Relaxed structures from a DFT study of Mn substituting for Ni at the coincidence interface of NiAl(110) with O-terminated α-quartz SiO2(0001)

They can include metastable forms and reference structures, such as a clean host or a free molecule. Learned potentials proposed many of the starting structures, and made any amorphous part.

A periodic cell (Al92MnNi91O96Si40, net moment 4.2 μB), relaxed in r2SCAN with the first 54 atoms held:
320
Lattice="8.5906 0 0 0 20.2483 0 -0.2055 -1.1179 22.9978" pbc="T T T"
Al 0.323 1.729 0.011
Al 5.979 9.548 0.025
Al 0.394 13.598 -0.001
Ni 4.376 11.595 0.145
Ni 4.623 15.631 0.084
Ni 7.573 15.771 0.084
Al 6.074 5.73 0.183
Ni 1.766 19.882 0.2
Ni 4.412 19.917 0.238
Ni 7.407 20.069 0.189
Ni 7.306 3.6 0.286
Ni 2.131 4.267 0.263
Ni 1.568 7.398 0.301
Ni 7.726 11.599 0.334
Ni 4.506 3.777 0.377
Ni 7.671 7.635 0.387
Ni 3.167 9.546 0.438
Ni 1.755 11.624 0.533
O 2.204 10.683 20.132
Si 1.721 12.199 20.113
Si 6.151 -0.818 20.418
Si 1.805 7.101 20.401
Si 5.924 9.851 20.381
Si 6.051 14.707 20.443
Si 1.688 17.089 20.406
Si 5.831 4.633 20.533
Si 1.35 2.234 20.606
O 5.475 0.411 21.19
O 1.165 8.38 21.202
O 6.087 8.532 21.294
O 2.344 15.921 21.348
O 1.01 3.581 21.419
O 5.422 11.062 21.354
O 6.557 13.489 21.383
O 5.229 15.69 21.448
O 6.41 18.176 21.432
O 2.326 6.003 21.451
Al 2.36 9.73 21.535
O 0.728 17.831 21.503
O 6.87 3.853 21.569
O 1.46 12.817 21.64
O 1.416 0.973 21.668
O 4.889 5.296 21.715
Al -0.101 4.444 22.546
Al 3.287 5 22.596
Al 5.874 12.322 22.563
Al 5.809 16.915 22.613
Al 5.644 0.659 22.918
Al 0.334 8.46 22.94
Al 3.006 16.685 22.894
Al 0.069 16.781 22.876
Al 2.833 0.674 22.972
Al 2.891 12.56 22.989
Ni 1.487 14.754 22.977
Ni 4.697 13.733 1.826
Ni 4.66 17.791 1.837
Ni 7.374 17.813 1.773
Ni 7.424 13.741 1.914
Al 3.174 15.745 1.941
Ni 1.736 17.769 1.903
Ni 7.422 1.648 2.007
Al 0.36 3.654 2.037
Al 3.199 7.735 2.05
Al 0.327 15.736 1.968
Al 6.056 15.761 1.976
Al 0.268 19.822 2.046
Ni 1.719 1.558 2.065
Ni 4.567 1.61 2.077
Ni 4.497 5.672 2.063
Ni 7.554 5.651 2.067
Al 6.01 7.649 2.084
Ni 7.479 9.664 2.059
Al 6.047 11.712 2.068
Ni 1.756 13.706 2.098
Al 3.124 19.815 2.123
Al 6.002 19.864 2.062
Al 6.003 3.659 2.205
Ni 1.762 5.702 2.181
Ni 4.725 9.708 2.189
Al 3.268 11.688 2.248
Al 3.114 3.593 2.251
Al 0.367 7.699 2.266
Ni 1.685 9.721 2.309
Al 0.28 11.72 2.318
Al 0.27 17.77 3.918
Al 3.184 17.773 3.942
Al 6.031 13.75 4.045
Ni 1.751 15.749 3.955
Ni 4.619 15.772 3.98
Ni 7.454 15.754 3.999
Al 6.036 17.79 3.963
Al 0.279 1.593 4.094
Al 3.138 1.582 4.138
Al 6.036 1.594 4.111
Ni 7.493 3.622 4.125
Al 0.309 5.644 4.148
Al 6.039 5.634 4.111
Ni 7.439 7.649 4.111
Ni 4.609 7.651 4.07
Al 3.217 13.747 4.078
Al 0.293 13.752 4.109
Ni 1.686 19.811 4.077
Ni 4.598 19.805 4.065
Ni 7.457 19.811 4.065
Ni 1.679 3.616 4.181
Ni 4.592 3.611 4.169
Al 3.161 5.642 4.156
Ni 1.799 7.683 4.156
Al 0.278 9.703 4.218
Al 3.214 9.697 4.19
Al 6.071 9.69 4.167
Ni 1.77 11.716 4.235
Ni 4.665 11.714 4.21
Ni 7.421 11.742 4.226
Ni 1.72 17.797 5.887
Al 0.353 15.753 6.041
Al 3.136 15.763 6.034
Al 6.031 15.765 6.044
Ni 4.568 17.801 6.002
Ni 7.489 17.761 5.978
Ni 4.607 1.604 6.14
Ni 4.604 5.6 6.132
Al 6.015 7.648 6.12
Al 0.323 7.682 6.139
Al 3.205 7.666 6.139
Ni 1.764 13.723 6.147
Al 0.291 19.81 6.113
Al 3.135 19.825 6.082
Al 6.033 19.81 6.08
Ni 1.677 1.583 6.185
Ni 7.479 1.578 6.18
Al 0.301 3.623 6.22
Al 3.122 3.607 6.166
Al 6.066 3.596 6.177
Ni 1.715 5.665 6.169
Ni 7.496 5.665 6.19
Ni 1.748 9.72 6.2
Ni 4.632 9.692 6.207
Ni 7.462 9.673 6.226
Al 0.295 11.732 6.239
Al 3.204 11.727 6.209
Al 6.047 11.751 6.24
Ni 4.609 13.756 6.153
Ni 7.461 13.757 6.171
Ni 4.487 15.809 8.03
Ni 7.585 15.771 8.024
Al 0.351 17.781 7.957
Al 3.08 17.805 7.963
Al 6.034 17.767 7.96
Al 3.152 1.564 8.107
Al 3.164 5.643 8.126
Al 6.025 5.559 8.106
Ni 1.785 7.689 8.087
Ni 4.553 19.787 8.059
Ni 7.466 19.798 8.134
Al 6.038 1.53 8.16
Al 0.283 1.577 8.245
Ni 4.522 3.585 8.152
Ni 4.618 7.663 8.153
Al 3.181 9.69 8.175
Al 0.331 9.772 8.216
Al 6.015 9.782 8.186
Al 0.361 13.746 8.154
Al 3.21 13.756 8.197
Al 5.959 13.847 8.238
Ni 1.716 19.836 8.228
Ni 1.744 3.604 8.31
Ni 7.546 3.599 8.278
Al 0.333 5.619 8.261
Mn 7.433 7.678 8.328
Ni 4.604 11.739 8.264
Ni 1.809 11.758 8.265
Ni 7.394 11.799 8.345
Ni 1.775 15.724 8.289
Ni 6.075 15.844 9.849
Ni 4.559 17.764 9.764
Ni 7.465 17.836 9.796
Ni 7.492 13.816 9.949
Ni 4.557 1.58 10.006
Ni 1.847 5.632 10.04
Ni 4.632 5.697 9.983
Ni 4.617 9.676 10.035
Ni 1.673 17.82 9.959
Ni 1.84 1.574 10.062
Ni 7.372 1.657 10.149
Al 5.965 3.612 10.079
Ni 7.328 5.712 10.134
Ni 0.448 7.629 10.07
Ni 7.414 9.552 10.09
Ni 1.758 9.74 10.069
Ni 1.784 13.677 10.112
Ni 5.924 19.736 10.177
Al 0.12 -0.384 10.347
Al 0.298 11.763 10.32
Al 0.235 15.874 10.319
Al 3.3 -0.505 10.445
Al 3.099 7.697 10.45
Al 5.901 7.699 10.407
Al 3.25 11.656 10.357
Al 3.286 15.834 10.358
Al 3.255 3.648 10.517
Al 0.391 3.597 10.569
Al 6.032 11.74 10.556
O 4.569 12.371 11.625
O 7.627 11.258 11.672
O 3.151 14.559 11.656
Al 6.004 17.518 11.666
O 0.188 15.348 12.023
Al 5.535 0.905 12.093
Al 0.941 8.028 12.248
Al 1.361 18.371 12.182
O 0.316 -0.418 12.316
O 3.627 4.136 12.291
O 0.643 4.197 12.27
Al 5.248 5.377 12.303
O 7.06 5.572 12.294
O 2.756 7.959 12.346
O 2.912 19.21 12.544
O 7.113 1.456 12.64
Si 3.94 13.529 12.652
O 4.609 17.174 12.691
O 7.228 17.386 12.902
O 5.007 6.865 13.148
O 0.432 9.414 13.125
O 4.464 1.723 13.189
Si 8.349 5.176 13.165
Si 8.13 10.725 13.173
Si 8.205 16.188 13.241
Si 8.278 0.664 13.384
Si 4.023 18.434 13.442
Si 4.008 3.177 13.549
O 5.123 14.289 13.481
Si 3.828 7.817 13.574
O 0.627 6.593 13.699
O 2.948 12.728 13.694
O 0.989 17.241 13.682
O 5.239 19.515 13.735
O 0.393 11.961 13.801
O 0.794 1.701 13.936
O 5.287 4.196 13.967
O 4.402 9.255 14.045
O 6.777 10.423 13.982
O 7.561 15.188 14.35
O 7.804 4.566 14.582
O 7.652 -0.158 14.654
O 2.921 3.092 14.734
Si 1.748 12.184 14.672
O 3.006 7.12 14.785
Si 6.083 14.601 14.766
O 3.294 17.938 14.807
Si 5.71 9.662 14.905
Si 6.159 -0.582 15.098
Si 1.818 17.385 15.135
Si 1.722 2.094 15.192
Si 6.333 4.402 15.231
Si 1.464 6.918 15.167
O 2.024 10.776 15.45
O 6.24 13.199 15.546
O 6.323 8.326 15.598
O 1.726 15.907 15.686
O 2.214 0.689 15.818
O 0.968 8.304 15.834
O 1.496 13.3 15.815
O 5.441 15.699 15.776
O 6.136 18.265 15.86
O 5.467 0.566 15.985
O 5.878 5.719 16.029
O 5.294 10.723 16.035
O 6.229 3.092 16.135
O 1.38 5.639 16.126
O 1.146 18.477 16.098
O 0.964 2.962 16.331
Si 1.55 9.669 16.548
Si 6.077 7.179 16.708
Si 5.732 12.14 16.66
Si 1.567 14.647 16.684
Si 5.754 16.964 16.742
Si 1.704 -0.438 16.857
Si 5.675 1.822 16.967
Si 1.225 4.356 17.109
O 2.838 9.273 17.433
O 4.399 12.654 17.398
O 0.361 10.253 17.482
O 0.198 14.783 17.532
O 4.252 2.205 17.632
O 7.401 7.077 17.637
O 4.77 7.506 17.587
O 2.873 14.727 17.625
O 4.404 17.217 17.605
O 0.457 0.122 17.69
O 6.939 11.949 17.695
O 7.054 16.728 17.676
O 2.979 -0.808 17.757
O 2.57 4.218 18.032
O -0.128 4.63 17.962
O 6.753 1.434 18.081
Si 3.865 8.548 18.44
Si 3.841 13.735 18.447
Si 8.057 11.135 18.511
Si 8.144 15.893 18.523
Si 3.871 18.392 18.598
Si 3.601 3.171 18.749
Si 7.951 5.987 18.694
Si 8.04 0.76 18.764
O 0.807 16.748 19.087
O 4.816 9.602 19.202
O 0.376 12.279 19.228
O 5.106 14.425 19.159
O 5.21 19.068 19.154
O 0.651 6.557 19.438
O 0.186 1.96 19.541
O 4.848 3.884 19.506
O 3.044 7.686 19.544
O 7.33 10.212 19.623
O 2.929 13.101 19.59
O 6.735 5.658 19.7
O 7.593 -0.399 19.785
O 2.771 2.319 19.838
O 7.419 15.312 19.831
O 2.962 17.907 19.835

A periodic cell (Al92MnNi91O96Si40, net moment 4.1 μB), relaxed in r2SCAN with the first 54 atoms held:
320
Lattice="8.5906 0 0 0 20.2483 0 -0.2055 -1.1179 22.9978" pbc="T T T"
Al 0.323 1.729 0.011
Al 5.979 9.548 0.025
Al 0.394 13.598 -0.001
Ni 4.376 11.595 0.145
Ni 4.623 15.631 0.084
Ni 7.573 15.771 0.084
Al 6.074 5.73 0.183
Ni 1.766 19.882 0.2
Ni 4.412 19.917 0.238
Ni 7.407 20.069 0.189
Ni 7.306 3.6 0.286
Ni 2.131 4.267 0.263
Ni 1.568 7.398 0.301
Ni 7.726 11.599 0.334
Ni 4.506 3.777 0.377
Ni 7.671 7.635 0.387
Ni 3.167 9.546 0.438
Ni 1.755 11.624 0.533
O 2.204 10.683 20.132
Si 1.721 12.199 20.113
Si 6.151 -0.818 20.418
Si 1.805 7.101 20.401
Si 5.924 9.851 20.381
Si 6.051 14.707 20.443
Si 1.688 17.089 20.406
Si 5.831 4.633 20.533
Si 1.35 2.234 20.606
O 5.475 0.411 21.19
O 1.165 8.38 21.202
O 6.087 8.532 21.294
O 2.344 15.921 21.348
O 1.01 3.581 21.419
O 5.422 11.062 21.354
O 6.557 13.489 21.383
O 5.229 15.69 21.448
O 6.41 18.176 21.432
O 2.326 6.003 21.451
Al 2.36 9.73 21.535
O 0.728 17.831 21.503
O 6.87 3.853 21.569
O 1.46 12.817 21.64
O 1.416 0.973 21.668
O 4.889 5.296 21.715
Al -0.101 4.444 22.546
Al 3.287 5 22.596
Al 5.874 12.322 22.563
Al 5.809 16.915 22.613
Al 5.644 0.659 22.918
Al 0.334 8.46 22.94
Al 3.006 16.685 22.894
Al 0.069 16.781 22.876
Al 2.833 0.674 22.972
Al 2.891 12.56 22.989
Ni 1.487 14.754 22.977
Ni 4.696 13.735 1.822
Ni 4.659 17.794 1.836
Ni 7.377 17.815 1.772
Ni 7.426 13.737 1.914
Al 3.175 15.75 1.936
Ni 1.735 17.772 1.905
Ni 7.424 1.653 2.008
Al 0.363 3.658 2.033
Al 0.325 15.739 1.966
Al 6.058 15.763 1.968
Al 0.27 19.825 2.048
Ni 1.72 1.563 2.063
Ni 4.566 1.611 2.074
Ni 4.497 5.674 2.068
Ni 7.557 5.655 2.065
Al 3.199 7.737 2.056
Al 6.009 7.651 2.085
Ni 7.48 9.666 2.058
Al 6.044 11.712 2.062
Ni 1.758 13.712 2.094
Al 3.122 19.818 2.124
Al 6.003 19.868 2.059
Al 6.002 3.664 2.203
Ni 1.766 5.704 2.183
Ni 4.722 9.709 2.189
Al 3.269 11.69 2.247
Al 3.116 3.597 2.25
Al 0.372 7.704 2.266
Ni 1.693 9.726 2.314
Al 0.285 11.719 2.317
Ni 1.754 15.754 3.941
Al 0.269 17.775 3.923
Al 3.184 17.782 3.944
Al 6.024 13.753 4.033
Ni 4.623 15.781 3.965
Ni 7.448 15.758 3.991
Al 6.036 17.799 3.953
Al 0.283 1.598 4.091
Al 3.138 1.589 4.135
Al 6.035 1.605 4.108
Ni 7.496 3.625 4.112
Al 6.035 5.641 4.108
Al 0.317 5.65 4.143
Ni 4.61 7.658 4.083
Ni 7.442 7.652 4.109
Al 0.299 13.752 4.104
Al 3.221 13.75 4.072
Ni 1.686 19.802 4.087
Ni 4.6 19.817 4.061
Ni 7.457 19.82 4.064
Ni 1.683 3.62 4.176
Ni 4.589 3.619 4.169
Al 3.164 5.649 4.166
Ni 1.798 7.687 4.169
Al 0.287 9.704 4.215
Al 3.214 9.698 4.198
Al 6.068 9.69 4.161
Ni 1.783 11.728 4.239
Ni 4.661 11.715 4.212
Ni 7.414 11.749 4.205
Ni 1.722 17.787 5.918
Al 0.33 15.759 6
Al 3.169 15.774 5.991
Al 6.026 15.772 6.049
Ni 4.592 17.824 5.992
Ni 7.465 17.779 5.974
Ni 4.602 1.63 6.135
Ni 7.49 5.653 6.142
Al 6.033 7.65 6.133
Ni 7.435 13.754 6.132
Al 0.288 19.831 6.11
Al 3.139 19.847 6.079
Al 6.034 19.832 6.079
Ni 1.68 1.602 6.182
Ni 7.483 1.601 6.173
Al 0.302 3.638 6.214
Al 3.121 3.624 6.169
Al 6.068 3.617 6.174
Ni 4.61 5.613 6.155
Ni 1.714 5.672 6.179
Al 0.311 7.683 6.16
Al 3.198 7.667 6.155
Ni 1.748 9.713 6.217
Ni 4.636 9.681 6.216
Ni 7.465 9.692 6.181
Al 0.295 11.715 6.216
Al 3.213 11.714 6.217
Al 6.051 11.734 6.234
Ni 1.785 13.732 6.17
Ni 4.616 13.75 6.152
Al 0.32 17.855 7.948
Ni 4.454 15.792 8.048
Ni 7.618 15.775 8.024
Al 6.026 17.773 7.986
Al 3.114 17.889 7.952
Al 3.153 1.599 8.109
Al 6.037 1.564 8.142
Ni 4.543 3.614 8.145
Al 3.156 5.644 8.148
Al 6.083 5.631 8.112
Ni 1.791 7.689 8.133
Ni 7.444 7.671 8.132
Al 0.29 13.657 8.094
Ni 4.571 19.822 8.058
Ni 7.447 19.823 8.142
Ni 1.715 -0.377 8.236
Al 0.279 1.598 8.242
Al 0.286 5.693 8.231
Ni 4.603 7.654 8.157
Al 0.291 9.689 8.207
Al 3.194 9.68 8.194
Al 6.069 9.674 8.17
Ni 1.787 11.712 8.242
Al 3.271 13.66 8.229
Al 5.976 13.834 8.232
Ni 1.721 3.636 8.307
Ni 7.545 3.623 8.269
Ni 4.658 11.679 8.267
Ni 7.388 11.734 8.34
Mn 1.778 15.73 8.312
Ni 6.083 15.838 9.84
Ni 4.526 17.738 9.78
Ni 7.486 17.826 9.812
Ni 7.511 13.797 9.937
Ni 4.572 1.584 9.999
Ni 1.774 5.659 10.034
Ni 4.664 5.704 9.968
Ni 4.675 9.66 10.028
Ni 1.695 13.728 10.002
Ni 1.669 17.775 9.953
Ni 1.836 1.595 10.059
Ni 7.353 1.64 10.132
Al 5.971 3.613 10.081
Ni 7.397 5.612 10.145
Ni 0.331 7.648 10.06
Ni 7.442 9.61 10.099
Ni 1.732 9.732 10.06
Al 6.077 7.67 10.226
Ni 5.914 19.713 10.182
Al 0.12 -0.38 10.345
Al 3.257 11.654 10.339
Al 0.3 11.756 10.326
Al 3.29 -0.499 10.421
Al 3.138 7.685 10.418
Al 0.179 15.847 10.43
Al 3.247 3.671 10.497
Al 3.346 15.774 10.47
Al 0.385 3.588 10.604
Al 6.043 11.76 10.57
O 4.568 12.361 11.631
O 7.634 11.305 11.703
Al 6.022 17.497 11.671
O 3.209 14.58 11.787
Al 5.539 0.887 12.099
O 0.199 15.354 12.128
Al 0.944 8.041 12.21
Al 1.359 18.384 12.187
O 0.311 -0.409 12.312
O 3.63 4.147 12.267
O 0.643 4.191 12.304
Al 5.267 5.398 12.288
O 7.075 5.605 12.302
O 2.772 7.969 12.293
O 2.909 19.219 12.548
O 7.1 1.453 12.673
Si 3.992 13.506 12.711
O 4.597 17.18 12.667
O 7.205 17.384 12.949
O 0.469 9.433 13.103
O 4.44 1.722 13.153
Si 8.354 5.193 13.179
O 4.983 6.847 13.169
Si 8.164 10.743 13.184
Si 8.208 16.217 13.32
Si 8.277 0.662 13.394
Si 4.026 18.441 13.432
Si 4.01 3.182 13.521
Si 3.832 7.846 13.543
O 5.209 14.237 13.519
O 0.637 6.612 13.691
O 0.984 17.286 13.715
O 5.248 19.519 13.724
O 0.438 11.973 13.81
O 3.013 12.698 13.756
O 0.797 1.697 13.94
O 5.301 4.184 13.945
O 4.439 9.285 13.978
O 6.831 10.428 14.019
O 7.588 15.228 14.451
O 7.802 4.597 14.599
O 7.664 -0.174 14.662
O 2.93 3.098 14.714
Si 1.78 12.181 14.703
O 2.986 7.22 14.774
Si 6.12 14.595 14.823
O 3.314 17.946 14.807
Si 5.719 9.673 14.892
Si 6.164 -0.587 15.096
Si 1.734 2.104 15.185
Si 6.325 4.407 15.225
Si 1.458 6.95 15.161
Si 1.84 17.402 15.154
O 2.03 10.769 15.478
O 6.295 8.327 15.596
O 6.294 13.203 15.613
O 1.747 15.915 15.687
O 2.225 0.703 15.822
O 1.514 13.305 15.835
O 5.423 15.689 15.803
O 0.931 8.311 15.854
O 6.127 18.26 15.857
O 5.473 0.568 15.977
O 5.85 5.715 16.024
O 5.281 10.733 16.017
O 6.231 3.094 16.128
O 1.414 5.657 16.109
O 1.177 18.483 16.131
O 0.979 2.982 16.318
Si 1.536 9.665 16.567
Si 6.058 7.176 16.702
Si 5.725 12.132 16.681
Si 1.572 14.661 16.69
Si 5.74 16.968 16.75
Si 1.716 -0.415 16.872
Si 5.675 1.825 16.96
Si 1.241 4.375 17.094
O 4.38 12.662 17.388
O 2.821 9.26 17.452
O 0.35 10.26 17.495
O 0.193 14.801 17.523
O 4.252 2.211 17.625
O 7.386 7.075 17.63
O 4.757 7.499 17.591
O 2.865 14.745 17.649
O 4.385 17.234 17.601
O 0.459 0.142 17.691
O 7.038 16.739 17.691
O 2.987 -0.77 17.784
O 6.895 11.916 17.75
O -0.116 4.648 17.942
O 2.578 4.23 18.028
O 6.748 1.438 18.08
Si 3.864 8.545 18.447
Si 3.837 13.74 18.449
Si 8.051 11.129 18.535
Si 8.138 15.902 18.524
Si 3.867 18.405 18.604
Si 3.601 3.176 18.744
Si 7.951 5.993 18.685
Si 8.035 0.768 18.766
O 0.803 16.754 19.089
O 4.825 9.604 19.194
O 0.372 12.283 19.234
O 5.108 14.422 19.159
O 5.214 19.064 19.156
O 0.652 6.569 19.429
O 4.848 3.883 19.508
O 0.176 1.966 19.55
O 3.055 7.689 19.563
O 2.932 13.099 19.594
O 6.742 5.65 19.697
O 7.348 10.199 19.654
O 7.592 -0.396 19.784
O 2.765 2.321 19.828
O 7.42 15.311 19.832
O 2.96 17.912 19.839

A periodic cell (Al92MnNi91O96Si40, net moment 4.5 μB), relaxed in r2SCAN with the first 54 atoms held:
320
Lattice="8.5906 0 0 0 20.2483 0 -0.2055 -1.1179 22.9978" pbc="T T T"
Al 0.323 1.729 0.011
Al 5.979 9.548 0.025
Al 0.394 13.598 -0.001
Ni 4.376 11.595 0.145
Ni 4.623 15.631 0.084
Ni 7.573 15.771 0.084
Al 6.074 5.73 0.183
Ni 1.766 19.882 0.2
Ni 4.412 19.917 0.238
Ni 7.407 20.069 0.189
Ni 7.306 3.6 0.286
Ni 2.131 4.267 0.263
Ni 1.568 7.398 0.301
Ni 7.726 11.599 0.334
Ni 4.506 3.777 0.377
Ni 7.671 7.635 0.387
Ni 3.167 9.546 0.438
Ni 1.755 11.624 0.533
O 2.204 10.683 20.132
Si 1.721 12.199 20.113
Si 6.151 -0.818 20.418
Si 1.805 7.101 20.401
Si 5.924 9.851 20.381
Si 6.051 14.707 20.443
Si 1.688 17.089 20.406
Si 5.831 4.633 20.533
Si 1.35 2.234 20.606
O 5.475 0.411 21.19
O 1.165 8.38 21.202
O 6.087 8.532 21.294
O 2.344 15.921 21.348
O 1.01 3.581 21.419
O 5.422 11.062 21.354
O 6.557 13.489 21.383
O 5.229 15.69 21.448
O 6.41 18.176 21.432
O 2.326 6.003 21.451
Al 2.36 9.73 21.535
O 0.728 17.831 21.503
O 6.87 3.853 21.569
O 1.46 12.817 21.64
O 1.416 0.973 21.668
O 4.889 5.296 21.715
Al -0.101 4.444 22.546
Al 3.287 5 22.596
Al 5.874 12.322 22.563
Al 5.809 16.915 22.613
Al 5.644 0.659 22.918
Al 0.334 8.46 22.94
Al 3.006 16.685 22.894
Al 0.069 16.781 22.876
Al 2.833 0.674 22.972
Al 2.891 12.56 22.989
Ni 1.487 14.754 22.977
Ni 4.699 13.731 1.826
Ni 4.664 17.788 1.835
Ni 7.376 17.807 1.765
Ni 7.428 13.735 1.92
Al 3.175 15.742 1.94
Ni 1.737 17.767 1.903
Ni 7.425 1.647 2.011
Al 0.366 3.651 2.031
Al 0.33 15.732 1.967
Al 6.06 15.756 1.974
Al 0.268 19.818 2.049
Ni 1.722 1.554 2.067
Ni 4.573 1.603 2.077
Ni 7.56 5.649 2.063
Ni 4.501 5.671 2.064
Al 6.013 7.646 2.086
Al 3.203 7.733 2.053
Ni 7.483 9.661 2.056
Al 6.048 11.707 2.067
Ni 1.758 13.703 2.098
Al 3.127 19.81 2.123
Al 6.007 19.858 2.063
Al 3.122 3.587 2.245
Al 6.003 3.656 2.2
Ni 1.771 5.699 2.181
Ni 4.725 9.704 2.19
Al 3.271 11.683 2.248
Al 0.373 7.695 2.268
Ni 1.692 9.716 2.311
Al 0.286 11.713 2.319
Al 0.271 17.765 3.915
Al 3.19 17.764 3.937
Al 6.037 13.74 4.045
Ni 1.754 15.742 3.952
Ni 7.46 15.745 3.998
Ni 4.625 15.761 3.976
Al 6.044 17.782 3.96
Al 0.281 1.586 4.097
Al 3.152 1.571 4.135
Al 6.042 1.587 4.118
Ni 7.497 3.615 4.102
Al 0.322 5.638 4.143
Al 6.04 5.629 4.108
Ni 4.614 7.648 4.079
Ni 7.447 7.633 4.115
Al 0.3 13.742 4.11
Al 3.222 13.739 4.076
Ni 1.69 19.805 4.077
Ni 4.607 19.794 4.065
Ni 7.46 19.811 4.078
Ni 1.697 3.606 4.163
Ni 4.597 3.603 4.163
Al 3.172 5.637 4.159
Ni 1.807 7.675 4.167
Al 0.292 9.694 4.216
Al 3.219 9.69 4.197
Al 6.073 9.68 4.16
Ni 1.78 11.709 4.24
Ni 4.668 11.707 4.213
Ni 7.426 11.734 4.22
Ni 1.726 17.779 5.875
Al 0.361 15.735 6.04
Al 3.143 15.744 6.028
Al 6.04 15.747 6.043
Ni 7.496 17.745 5.98
Ni 4.578 17.778 5.991
Ni 4.612 5.603 6.146
Al 6.034 7.647 6.13
Ni 1.774 13.705 6.15
Ni 4.617 13.739 6.149
Al 0.302 19.793 6.111
Al 3.143 19.806 6.079
Al 6.034 19.795 6.086
Ni 1.701 1.57 6.162
Ni 4.614 1.594 6.152
Ni 7.48 1.583 6.224
Al 0.324 3.613 6.168
Al 3.14 3.602 6.169
Al 6.062 3.593 6.169
Ni 7.496 5.624 6.165
Ni 1.735 5.661 6.171
Al 0.322 7.683 6.151
Al 3.21 7.661 6.153
Ni 1.759 9.713 6.218
Ni 4.643 9.682 6.217
Ni 7.465 9.692 6.179
Al 0.302 11.715 6.241
Al 3.216 11.711 6.218
Al 6.056 11.734 6.243
Ni 7.47 13.739 6.171
Al 3.09 17.763 7.947
Ni 7.595 15.747 8.026
Ni 4.495 15.775 8.025
Al 6.033 17.739 7.961
Al 0.368 17.754 7.955
Al 3.151 1.573 8.107
Al 6.062 5.662 8.115
Ni 1.823 7.704 8.13
Ni 7.44 7.705 8.108
Ni 7.472 19.745 8.122
Ni 4.533 19.76 8.066
Al 0.338 1.461 8.219
Al 6.024 1.456 8.206
Ni 4.574 3.584 8.162
Al 3.171 5.626 8.151
Al 0.329 5.786 8.205
Ni 4.607 7.656 8.168
Al 0.297 9.693 8.2
Al 3.206 9.688 8.198
Al 6.074 9.702 8.177
Al 0.37 13.716 8.156
Al 3.225 13.712 8.198
Al 5.97 13.82 8.236
Ni 1.765 19.794 8.247
Ni 1.702 3.618 8.261
Ni 1.804 11.717 8.264
Ni 4.64 11.698 8.27
Ni 1.786 15.685 8.284
Mn 7.629 3.598 8.426
Ni 7.405 11.765 8.351
Ni 6.078 15.822 9.847
Ni 4.553 17.739 9.764
Ni 7.475 17.807 9.791
Ni 7.501 13.798 9.947
Ni 4.515 1.56 10.027
Ni 1.763 5.622 10.03
Ni 4.669 5.685 9.99
Ni 4.687 9.632 10.034
Ni 1.698 17.774 9.953
Ni 1.825 1.584 10.07
Ni 7.434 5.507 10.136
Ni 0.322 7.617 10.058
Ni 7.46 9.592 10.101
Ni 1.723 9.698 10.055
Ni 1.801 13.639 10.108
Ni 7.45 1.699 10.191
Al 5.882 3.57 10.188
Al 6.113 7.639 10.217
Ni 5.927 19.715 10.158
Al 0.14 -0.42 10.328
Al 0.31 11.742 10.328
Al 0.25 15.844 10.319
Al 3.135 7.653 10.419
Al 3.262 11.606 10.354
Al 3.299 15.797 10.351
Al 3.225 3.66 10.525
Al 3.296 19.724 10.461
Al 6.048 11.726 10.57
Al 0.472 3.575 10.774
O 4.576 12.339 11.63
O 7.634 11.296 11.702
O 3.163 14.53 11.652
Al 6.011 17.489 11.659
O 0.195 15.323 12.026
Al 5.528 0.873 12.089
Al 0.939 8.042 12.208
Al 1.372 18.33 12.168
O 0.333 -0.459 12.305
O 3.623 4.139 12.295
Al 5.274 5.404 12.318
O 7.085 5.599 12.322
O 2.769 7.954 12.293
O 7.15 1.414 12.545
O 0.658 4.179 12.454
O 2.923 19.191 12.518
Si 3.955 13.506 12.652
O 4.623 17.159 12.7
O 7.239 17.368 12.893
O 0.484 9.441 13.103
O 4.52 1.738 13.206
Si 8.342 5.22 13.245
O 4.989 6.859 13.183
Si 8.159 10.737 13.186
Si 8.213 16.169 13.239
Si 8.293 0.639 13.351
Si 4.03 18.425 13.432
Si 4.022 3.184 13.546
Si 3.827 7.85 13.547
O 5.141 14.274 13.472
O 0.624 6.639 13.72
O 2.969 12.719 13.707
O 0.999 17.222 13.677
O 5.235 19.52 13.721
O 0.41 11.976 13.821
O 0.8 1.676 13.918
O 5.291 4.211 13.974
O 4.428 9.292 13.981
O 6.826 10.406 14.013
O 7.57 15.178 14.355
O 7.637 -0.145 14.627
O 2.931 3.078 14.725
O 7.772 4.658 14.67
Si 1.767 12.189 14.687
O 2.985 7.228 14.782
Si 6.09 14.592 14.764
O 3.293 17.947 14.798
Si 5.714 9.662 14.893
Si 6.154 -0.582 15.088
Si 1.819 17.389 15.132
Si 1.72 2.097 15.176
Si 1.46 6.964 15.179
Si 6.295 4.423 15.27
O 2.036 10.78 15.463
O 6.244 13.192 15.548
O 6.283 8.309 15.591
O 1.734 15.918 15.7
O 2.21 0.701 15.823
O 1.521 13.309 15.827
O 5.444 15.694 15.769
O 6.139 18.258 15.839
O 0.934 8.326 15.869
O 5.465 0.555 15.99
O 5.292 10.719 16.027
O 6.211 3.087 16.137
O 1.421 5.666 16.12
O 5.793 5.709 16.085
O 1.141 18.488 16.081
O 0.958 2.987 16.296
Si 1.538 9.688 16.565
Si 6.043 7.181 16.721
Si 5.723 12.137 16.659
Si 1.575 14.656 16.695
Si 5.758 16.962 16.731
Si 1.702 -0.434 16.854
Si 5.668 1.814 16.971
Si 1.233 4.372 17.086
O 4.383 12.661 17.382
O 2.819 9.29 17.457
O 0.349 10.288 17.482
O 0.199 14.784 17.534
O 4.247 2.192 17.641
O 7.383 7.077 17.632
O 4.751 7.526 17.607
O 2.874 14.744 17.644
O 4.409 17.223 17.595
O 0.454 0.121 17.689
O 6.911 11.958 17.718
O 7.056 16.73 17.668
O 2.976 -0.813 17.752
O -0.121 4.646 17.938
O 2.569 4.211 18.02
O 6.752 1.432 18.08
Si 3.841 13.736 18.447
Si 3.853 8.568 18.455
Si 8.044 11.151 18.521
Si 8.143 15.896 18.522
Si 3.872 18.39 18.593
Si 3.599 3.171 18.748
Si 7.951 5.992 18.685
Si 8.039 0.76 18.765
O 0.804 16.752 19.088
O 4.812 9.622 19.206
O 0.369 12.29 19.24
O 5.11 14.416 19.158
O 5.209 19.068 19.154
O 0.654 6.566 19.428
O 0.186 1.96 19.54
O 4.846 3.889 19.503
O 3.048 7.7 19.564
O 7.332 10.212 19.629
O 2.931 13.096 19.588
O 6.744 5.65 19.698
O 7.593 -0.399 19.786
O 2.771 2.323 19.841
O 7.415 15.317 19.829
O 2.964 17.902 19.83
